Relaxed crystal structures

Ti4NH3 (R-3m), relaxed in r2SCAN:
{"group": "R-3m", "cell": {"a": 2.966, "c": 29.057}, "sites": [["Ti", "6c", 0, 0, 0.1255], ["Ti", "6c", 0, 0, 0.3738], ["N", "3a", 0, 0, 0], ["H", "3b", 0, 0, 0.5], ["H", "6c", 0, 0, 0.2508]]}

TiS (R-3m), relaxed in r2SCAN:
{"group": "R-3m", "cell": {"a": 3.453, "c": 36.597}, "sites": [["Ti", "3a", 0, 0, 0], ["Ti", "3b", 0, 0, 0.5], ["Ti", "6c", 0, 0, 0.4153], ["S", "6c", 0, 0, 0.2919], ["S", "6c", 0, 0, 0.1247]]}

NaTiS2 (R-3m), relaxed in r2SCAN:
{"group": "R-3m", "cell": {"a": 3.466, "c": 41.583}, "sites": [["Na", "3a", 0, 0, 0], ["Na", "3b", 0, 0, 0.5], ["Ti", "6c", 0, 0, 0.0837], ["S", "6c", 0, 0, 0.2857], ["S", "6c", 0, 0, 0.2136]]}

Ti2Fe4SnSb (R-3m), relaxed in r2SCAN:
{"group": "R-3m", "cell": {"a": 4.309, "c": 21.109}, "sites": [["Sn", "3a", 0, 0, 0], ["Sb", "3b", 0, 0, 0.5], ["Ti", "6c", 0, 0, 0.2505], ["Fe", "6c", 0, 0, 0.1258], ["Fe", "6c", 0, 0, 0.3759]]}

TiFeCoSn (R-3m), relaxed in r2SCAN:
{"group": "R-3m", "cell": {"a": 4.301, "c": 21.053}, "sites": [["Sn", "3a", 0, 0, 0], ["Sn", "3b", 0, 0, 0.5], ["Ti", "6c", 0, 0, 0.2509], ["Co", "6c", 0, 0, 0.1256], ["Fe", "6c", 0, 0, 0.3756]]}

TiFeCoGe (R-3m), relaxed in r2SCAN:
{"group": "R-3m", "cell": {"a": 4.105, "c": 20.084}, "sites": [["Ge", "3a", 0, 0, 0], ["Ge", "3b", 0, 0, 0.5], ["Ti", "6c", 0, 0, 0.2511], ["Co", "6c", 0, 0, 0.1255], ["Fe", "6c", 0, 0, 0.3758]]}

Ti2Fe2Co2InSn (R-3m), relaxed in r2SCAN:
{"group": "R-3m", "cell": {"a": 4.312, "c": 21.126}, "sites": [["Sn", "3a", 0, 0, 0], ["In", "3b", 0, 0, 0.5], ["Ti", "6c", 0, 0, 0.2499], ["Co", "6c", 0, 0, 0.1246], ["Fe", "6c", 0, 0, 0.3744]]}

Ti2Fe2Ru2SnSb (R-3m), relaxed in r2SCAN:
{"group": "R-3m", "cell": {"a": 4.367, "c": 21.392}, "sites": [["Sn", "3a", 0, 0, 0], ["Sb", "3b", 0, 0, 0.5], ["Ti", "6c", 0, 0, 0.2481], ["Fe", "6c", 0, 0, 0.1258], ["Ru", "6c", 0, 0, 0.376]]}

Ti2Co4CdSn (R-3m), relaxed in PBEsol:
{"group": "R-3m", "cell": {"a": 4.223, "c": 20.703}, "sites": [["Sn", "3a", 0, 0, 0], ["Cd", "3b", 0, 0, 0.5], ["Ti", "6c", 0, 0, 0.2478], ["Co", "6c", 0, 0, 0.1237], ["Co", "6c", 0, 0, 0.3738]]}

TiMnCoSn (R-3m), relaxed in PBEsol:
{"group": "R-3m", "cell": {"a": 4.24, "c": 20.716}, "sites": [["Sn", "3a", 0, 0, 0], ["Sn", "3b", 0, 0, 0.5], ["Ti", "6c", 0, 0, 0.2522], ["Co", "6c", 0, 0, 0.1252], ["Mn", "6c", 0, 0, 0.3751]]}

Ti2Co4TlIn (R-3m), relaxed in r2SCAN:
{"group": "R-3m", "cell": {"a": 4.32, "c": 21.185}, "sites": [["In", "3a", 0, 0, 0], ["Tl", "3b", 0, 0, 0.5], ["Ti", "6c", 0, 0, 0.2507], ["Co", "6c", 0, 0, 0.1236], ["Co", "6c", 0, 0, 0.3737]]}

Ti3Fe2Co2Sn (R-3m), relaxed in PBEsol:
{"group": "R-3m", "cell": {"a": 4.196, "c": 20.522}, "sites": [["Sn", "3a", 0, 0, 0], ["Ti", "3b", 0, 0, 0.5], ["Ti", "6c", 0, 0, 0.2514], ["Co", "6c", 0, 0, 0.1294], ["Fe", "6c", 0, 0, 0.3811]]}

Ti2Co4HgSn (R-3m), relaxed in r2SCAN:
{"group": "R-3m", "cell": {"a": 4.294, "c": 21.04}, "sites": [["Sn", "3a", 0, 0, 0], ["Hg", "3b", 0, 0, 0.5], ["Ti", "6c", 0, 0, 0.2486], ["Co", "6c", 0, 0, 0.1233], ["Co", "6c", 0, 0, 0.3732]]}

Ti3Fe2Co2Sn (R-3m), relaxed in PBEsol:
{"group": "R-3m", "cell": {"a": 4.162, "c": 20.831}, "sites": [["Sn", "3a", 0, 0, 0], ["Ti", "3b", 0, 0, 0.5], ["Ti", "6c", 0, 0, 0.2489], ["Fe", "6c", 0, 0, 0.1291], ["Co", "6c", 0, 0, 0.3822]]}

Ti2Co4CdSn (R-3m), relaxed in r2SCAN:
{"group": "R-3m", "cell": {"a": 4.286, "c": 20.999}, "sites": [["Sn", "3a", 0, 0, 0], ["Cd", "3b", 0, 0, 0.5], ["Ti", "6c", 0, 0, 0.2485], ["Co", "6c", 0, 0, 0.1241], ["Co", "6c", 0, 0, 0.3739]]}
